Relaxed surfaces of NiPd3O8 (P4332)

Miller indices refer to the conventional cell with roughly a = 8.4 Å. A slab's termination, or an adsorbate's site, needn't be the most stable one. Unless it was free, the lattice is the bulk crystal's, which may come from another functional.

A (100) slab (8 Ni, 64 O and 24 Pd atoms), relaxed in r2SCAN:
96
Lattice="8.3814 0 0 0 8.3814 0 0 0 29.4004" pbc="T T F"
O 7.541 0.788 7.194
O 3.445 5.059 7.329
Pd 7.341 7.256 7.323
O 0.876 7.4 7.253
Pd 1.051 0.924 7.44
O 5.16 3.396 7.383
O 5.298 7.056 7.387
O 1.21 2.96 7.541
Pd 3.253 3.156 7.479
Ni 5.211 5.159 7.479
O 7.104 5.238 7.476
O 3.08 1.108 7.596
O 5.273 5.33 9.281
O 7.148 7.163 9.263
O 1.272 1.083 9.38
O 3.054 2.908 9.4
Pd 5.15 7.334 9.371
Ni 3.145 1.035 9.453
O 5.006 0.956 9.485
Pd 1.045 3.071 9.533
Pd 7.262 5.161 9.474
O 0.87 5.056 9.643
O 3.18 7.555 9.555
O 7.428 3.191 9.701
O 3.239 1.017 11.337
O 5.065 7.526 11.379
Pd 5.244 1.131 11.471
O 0.828 3.237 11.535
O 7.384 5.016 11.495
O 7.253 1.278 11.591
O 5.472 3.114 11.646
Ni 7.343 3.148 11.568
Pd 0.98 5.24 11.639
Pd 3.074 7.416 11.561
O 2.976 5.422 11.739
O 1.093 7.249 11.784
O 7.302 3.053 13.433
O 5.423 1.229 13.466
Pd 7.416 1.047 13.574
O 1.146 5.468 13.618
O 2.925 7.302 13.568
O 1.016 0.823 13.74
Pd 5.321 3.221 13.653
Pd 3.152 5.32 13.733
Ni 1.055 7.336 13.653
O 7.568 7.421 13.685
O 3.327 3.326 13.833
O 5.158 5.202 13.88
O 0.967 7.37 15.52
O 7.518 0.864 15.567
Pd 1.13 0.97 15.747
O 5.206 3.368 15.66
O 3.377 5.151 15.715
Ni 5.246 5.236 15.748
Pd 7.342 7.253 15.667
Pd 3.225 3.144 15.827
O 7.116 5.27 15.832
O 5.336 7.104 15.782
O 1.232 2.962 15.935
O 3.111 1.138 15.967
O 5.284 5.323 17.616
O 7.166 7.15 17.661
Ni 3.152 1.042 17.833
O 1.281 1.076 17.755
O 3.063 2.913 17.809
Pd 7.265 5.156 17.839
Pd 5.171 7.332 17.761
O 5.018 0.953 17.866
Pd 1.053 3.059 17.929
O 3.194 7.556 17.905
O 0.874 5.046 18.021
O 7.429 3.174 18.064
O 3.237 1 19.7
O 7.371 5.017 19.845
O 5.061 7.516 19.757
Pd 5.236 1.119 19.867
O 0.815 3.235 19.915
Ni 7.335 3.156 19.947
Pd 3.071 7.411 19.926
O 7.245 1.283 20.001
O 5.463 3.108 20.02
Pd 0.959 5.238 20.029
O 2.957 5.409 20.137
O 1.083 7.242 20.119
O 7.27 3.083 21.804
Pd 7.444 1.035 21.921
O 5.401 1.231 21.859
O 2.913 7.334 21.924
Ni 1.02 7.413 21.921
O 0.97 0.795 22.018
Pd 5.241 3.267 21.961
O 1.107 5.516 22.013
O 5.067 5.172 22.147
Pd 3.15 5.317 22.078
O 7.636 7.513 22.072
O 3.35 3.402 22.206

A (111) slab (12 Ni, 96 O and 36 Pd atoms), relaxed in r2SCAN with the first 52 atoms held:
144
Lattice="11.8531 0 0 5.9265 10.265 0 0 0 28.797" pbc="T T F"
Pd 3.019 1.615 11.979
Pd 8.945 1.807 11.979
Pd 5.816 6.843 11.979
Ni 11.853 6.843 11.979
O 10.557 6.138 13.13
O 13.112 6.074 13.13
O 11.89 8.319 13.13
O 1.704 0.828 13.289
O 4.26 0.85 13.35
O 7.663 1.003 13.293
O 10.284 1.062 13.289
O 2.963 3.127 13.293
O 8.988 3.264 13.35
O 7.153 6.135 13.293
O 4.533 6.151 13.35
O 5.792 8.375 13.289
O 11.755 3.322 13.391
O 14.951 8.519 13.391
O 8.853 8.689 13.391
O 5.927 3.422 13.501
Pd 11.798 5.101 14.308
Pd 13.39 7.667 14.308
Pd 10.371 7.763 14.308
Ni 2.963 0 14.398
Pd 9 0 14.398
Pd 1.426 2.47 14.398
Ni 10.371 2.566 14.398
Ni 4.445 7.699 14.398
Pd 7.353 7.795 14.398
Pd 4.445 2.502 14.489
Pd 7.464 2.598 14.489
Pd 5.871 5.164 14.489
O 11.853 6.843 15.296
O 2.926 1.576 15.406
O 9.025 1.746 15.406
O 10.459 4.114 15.447
O 5.829 6.943 15.406
O 14.914 7.001 15.447
O 10.186 9.415 15.447
O 11.718 1.89 15.508
O 13.08 4.13 15.504
O 8.89 7.138 15.504
O 16.21 9.203 15.508
O 13.59 9.262 15.504
O 7.631 9.437 15.508
O 5.964 1.946 15.667
O 4.63 4.127 15.667
O 7.186 4.192 15.667
Ni 5.927 3.422 16.818
Pd 11.742 3.422 16.818
Pd 14.872 8.458 16.818
Pd 8.945 8.65 16.818
Pd 3.198 5.289 7.128
Ni 0.016 0.009 7.317
O 16.439 9.55 8.248
O 11.912 1.536 8.254
O 7.237 9.454 8.284
O 3.12 1.671 8.546
O 8.843 1.866 8.547
O 4.399 4.449 8.486
O 13.53 4.353 8.488
O 5.833 6.735 8.549
O 14.919 6.662 8.473
O 5.807 1.653 8.646
O 8.864 6.695 8.641
O 11.844 6.848 8.635
O 13.226 9.504 8.641
O 7.518 4.206 8.652
O 10.234 4.257 8.665
O 10.426 9.546 8.662
Pd 1.563 0.826 9.476
Pd 7.332 0.941 9.544
Pd 10.357 0.95 9.471
Pd 7.387 5.883 9.55
Pd 5.866 8.512 9.474
Ni 4.489 0.845 9.552
Pd 3.071 3.419 9.557
Ni 8.877 3.46 9.551
Pd 10.333 5.934 9.618
Ni 4.459 5.981 9.581
Pd 13.366 5.998 9.631
Pd 11.816 8.616 9.619
O 11.853 0.006 10.443
O 5.84 0.098 10.585
O 3.037 0.155 10.619
O 1.735 2.413 10.648
O 10.202 2.555 10.617
O 8.851 5.012 10.588
O 3.086 5.164 10.564
O 4.524 7.538 10.592
O 8.929 0.299 10.657
O 4.346 2.376 10.693
O 7.631 2.582 10.694
O 5.776 5.311 10.676
O 7.134 7.587 10.667
O 11.897 5.372 10.811
O 10.571 7.565 10.829
O 13.125 7.583 10.817
O 4.648 2.693 17.973
O 7.182 2.65 17.989
O 5.973 4.892 17.979
O 13.076 2.705 18.109
O 11.705 4.951 18.129
O 13.551 7.693 18.113
O 7.673 7.822 18.117
O 10.287 7.907 18.133
O 14.794 9.967 18.129
O 10.435 2.752 18.178
O 9.016 5.102 18.233
O 14.772 5.257 18.212
O 16.112 7.687 18.161
O 9.019 10.113 18.181
O 11.766 10.166 18.238
O 5.923 10.259 18.283
Pd 5.892 1.68 19.162
Pd 4.404 4.344 19.175
Pd 7.449 4.268 19.164
Ni 10.389 4.27 19.214
Pd 8.982 6.839 19.242
Ni 14.811 6.809 19.247
Pd 13.296 9.315 19.245
Ni 10.361 9.396 19.216
Pd 11.792 1.707 19.313
Pd 13.309 4.373 19.252
Pd 16.326 9.344 19.318
Pd 7.43 9.456 19.313
O 4.312 6.011 20.123
O 5.917 3.427 20.161
O 11.756 3.5 20.24
O 2.947 3.57 20.153
O 13.442 6.063 20.155
O 14.798 8.411 20.247
O 9.006 8.598 20.244
O 4.54 0.683 20.306
O 7.233 0.737 20.312
O 10.394 0.769 20.255
O 1.394 0.863 20.251
O 8.984 3.589 20.311
O 10.31 5.804 20.343
O 7.591 5.899 20.278
O 5.982 8.613 20.252
O 11.723 8.688 20.344
Pd 9.173 4.94 21.686
Pd 11.6 10.146 21.661

A (110) slab (8 Ni, 64 O and 24 Pd atoms), relaxed in r2SCAN:
96
Lattice="8.3814 0 0 0 11.8531 0 0 0 26.1331" pbc="T T F"
Pd 0.955 8.379 7.024
O 7.183 11.823 7.151
Ni 5.384 0.005 7.256
O 7.307 3.042 7.331
O 7.414 8.71 7.318
O 7.445 6.032 7.448
O 5.271 1.304 8.444
Pd 7.376 1.52 8.515
Pd 7.297 10.293 8.549
O 5.235 10.553 8.476
Pd 7.402 4.494 8.604
O 0.893 1.521 8.713
Ni 7.29 7.358 8.658
O 0.858 7.498 8.714
O 0.85 10.199 8.678
O 5.512 7.358 8.799
O 0.92 4.393 8.877
O 5.504 4.538 8.887
O 7.148 11.821 9.824
O 7.484 2.9 9.904
O 7.3 6.054 9.941
O 7.375 8.841 9.889
Pd 5.155 0.046 10.043
Pd 1.095 2.89 10.057
Pd 5.322 5.978 10.135
Pd 0.976 8.874 10.152
O 3.178 0.096 10.322
O 3.087 2.863 10.318
O 3.321 5.926 10.346
O 2.971 8.905 10.352
O 5.033 1.39 11.502
O 1.296 1.544 11.591
Ni 3.152 1.485 11.581
O 1.227 4.178 11.619
Pd 3.22 4.392 11.634
Pd 3.072 10.429 11.644
O 5.073 10.627 11.561
O 5.193 4.666 11.694
O 5.143 7.231 11.727
Pd 3.144 7.41 11.685
O 1.137 7.605 11.7
O 1.093 10.167 11.693
O 3.261 0.142 12.88
O 3.08 2.828 12.877
O 3.366 5.892 12.971
O 2.916 8.927 12.975
Pd 5.265 0.119 13.052
Pd 1.074 2.844 13.081
Ni 5.236 5.927 13.065
Ni 1.045 8.889 13.068
O 7.107 5.889 13.158
O 7.557 8.925 13.162
O 7.271 0.136 13.256
O 7.452 2.822 13.253
O 5.284 4.65 14.44
O 5.328 7.211 14.433
Pd 7.335 7.407 14.448
O 0.952 7.585 14.406
O 1.003 10.15 14.439
O 5.487 1.419 14.543
Pd 7.262 4.387 14.489
Pd 7.411 10.424 14.499
O 5.418 10.638 14.514
Ni 7.343 1.478 14.553
O 0.842 1.573 14.631
O 0.882 4.189 14.572
O 7.278 0.1 15.816
O 7.368 2.867 15.811
O 7.162 5.912 15.781
O 7.512 8.89 15.787
Pd 5.166 5.942 15.981
Pd 1.132 8.839 15.998
Pd 5.286 0.073 16.076
Pd 0.964 2.917 16.09
O 3.293 0.063 16.229
O 3.184 5.975 16.244
O 3.11 8.763 16.192
O 2.957 2.996 16.309
O 1.313 10.278 17.246
O 1.321 7.458 17.334
O 5.111 10.423 17.256
O 5.083 1.442 17.42
O 5.048 7.319 17.419
O 5.041 4.618 17.455
Ni 3.1 7.458 17.475
Pd 3.212 10.322 17.529
Pd 3.185 1.443 17.618
Pd 3.106 4.524 17.584
O 1.08 1.659 17.689
O 1.044 4.264 17.657
O 3.254 8.785 18.685
O 3.223 6.106 18.815
O 3.116 11.774 18.802
Ni 1.194 2.958 18.877
O 2.993 2.993 18.982
Pd 5.146 6.438 19.109

A (210) slab (12 Ni, 96 O and 36 Pd atoms), relaxed in r2SCAN with the first 58 atoms held:
144
Lattice="8.3814 0 0 0 18.7413 0 0 0 25.4548" pbc="T T F"
O 2.917 0.531 10.747
O 0.867 14.283 10.738
Pd 7.255 14.49 10.748
Ni 1.048 0.469 10.818
O 5.012 5.083 10.755
O 1.274 5.249 10.811
Ni 3.143 5.154 10.818
O 5.274 14.767 10.796
O 7.56 0.476 10.913
Pd 5.317 9.874 10.888
O 3.323 9.759 11.06
O 7.369 12.628 11.513
O 3.231 3.466 11.622
O 5.327 17.203 11.569
O 1.228 7.723 11.675
Pd 7.334 17.371 11.65
O 0.959 17.554 11.686
Pd 5.238 3.385 11.79
Pd 3.221 7.895 11.79
Pd 0.969 12.58 11.79
O 5.203 8.145 11.918
O 7.245 3.349 11.974
O 2.963 12.57 11.997
O 1.012 1.225 12.529
O 3.055 6.022 12.474
O 7.153 15.542 12.45
Pd 7.412 1.476 12.657
Pd 1.048 5.986 12.657
Pd 5.16 15.532 12.657
O 5.419 1.648 12.773
O 7.422 5.904 12.826
O 5.15 10.558 12.762
Pd 3.143 10.741 12.797
O 1.136 10.909 12.879
O 3.179 15.484 12.934
O 7.514 18.353 13.387
O 3.37 8.895 13.535
O 5.465 4.122 13.637
Ni 7.334 4.217 13.629
Ni 5.238 8.902 13.629
Pd 1.126 18.238 13.559
O 0.821 4.288 13.692
O 7.107 8.839 13.701
O 1.083 13.345 13.652
Pd 3.065 13.622 13.699
O 5.058 13.829 13.71
O 3.107 18.11 13.81
O 7.298 2.506 14.386
O 0.867 6.786 14.486
Pd 7.255 6.993 14.497
O 5.274 7.27 14.544
O 2.917 11.776 14.495
O 5.012 16.327 14.504
Pd 5.317 2.378 14.637
Ni 1.048 11.713 14.567
Ni 3.143 16.399 14.567
O 1.274 16.494 14.559
O 7.56 11.721 14.661
O 3.946 10.626 6.89
O 7.252 7.962 7.264
O 3.151 17.328 7.293
O 7.416 0.376 7.393
Pd 6.323 17.566 7.685
O 5.392 5.922 7.864
Pd 7.329 6.151 7.917
Pd 5.217 10.896 8.021
O 1.329 15.225 7.957
Pd 3.232 15.516 8.011
Pd 0.606 1.044 8.109
O 0.872 6.082 8.092
O 5.303 15.87 8.1
O 2.739 1.32 8.221
O 7.259 10.819 8.259
O 7.093 4.315 8.579
O 3.065 13.661 8.687
Pd 5.222 4.358 8.938
Pd 7.399 8.943 8.923
Pd 1.159 13.576 8.933
O 5.367 9.142 9.021
Pd 3.132 18.261 8.992
O 0.927 8.77 9.067
O 7.463 13.401 9.075
O 5.147 18.173 9.15
O 3.176 4.252 9.185
O 1.137 18.257 9.209
O 7.463 7.047 9.642
O 3.398 16.413 9.737
Pd 1.095 6.989 9.781
O 1.028 2.063 9.856
Pd 3.025 2.385 9.925
O 5.515 11.609 9.873
Ni 7.382 11.718 9.889
O 0.862 11.801 9.945
Ni 5.245 16.428 9.89
O 5.023 2.575 9.965
O 7.11 16.354 9.952
O 3.08 6.87 10.05
O 7.298 10.008 10.669
O 3.329 2.267 14.797
O 7.368 5.126 15.264
O 5.344 9.7 15.316
O 1.252 0.261 15.394
Pd 7.327 9.884 15.419
O 3.229 14.712 15.378
Pd 3.226 0.386 15.524
Pd 0.957 5.07 15.523
O 0.968 10.094 15.503
O 5.218 0.662 15.64
Pd 5.239 14.621 15.577
O 7.232 14.612 15.65
O 2.936 5.032 15.715
O 7.158 8.035 16.212
O 0.976 12.539 16.234
O 3.072 17.278 16.22
O 5.439 12.855 16.299
Pd 5.177 8.009 16.443
Pd 7.352 12.75 16.393
Pd 1.038 17.249 16.441
O 5.144 3.094 16.507
Pd 3.157 3.21 16.529
O 1.114 3.312 16.54
O 7.446 17.172 16.55
O 3.176 7.964 16.702
O 7.473 10.907 17.152
O 5.578 15.542 17.228
O 3.412 1.388 17.286
Pd 1.129 10.837 17.309
Ni 7.381 15.424 17.27
Ni 5.322 1.399 17.359
O 1.054 5.804 17.43
Pd 3.134 6.125 17.43
O 5.009 6.323 17.389
O 3.044 10.771 17.408
O 0.757 15.608 17.407
Pd 7.323 0.043 17.744
Ni 3.216 9.168 18.027
O 7.51 13.793 17.992
O 6.846 1.879 18.141
O 4.946 8.953 18.12
O 0.71 18.315 18.059
Ni 1.132 4.186 18.165
O 5.474 18.577 18.164
O 2.933 4.227 18.276
O 1.46 9.235 18.337
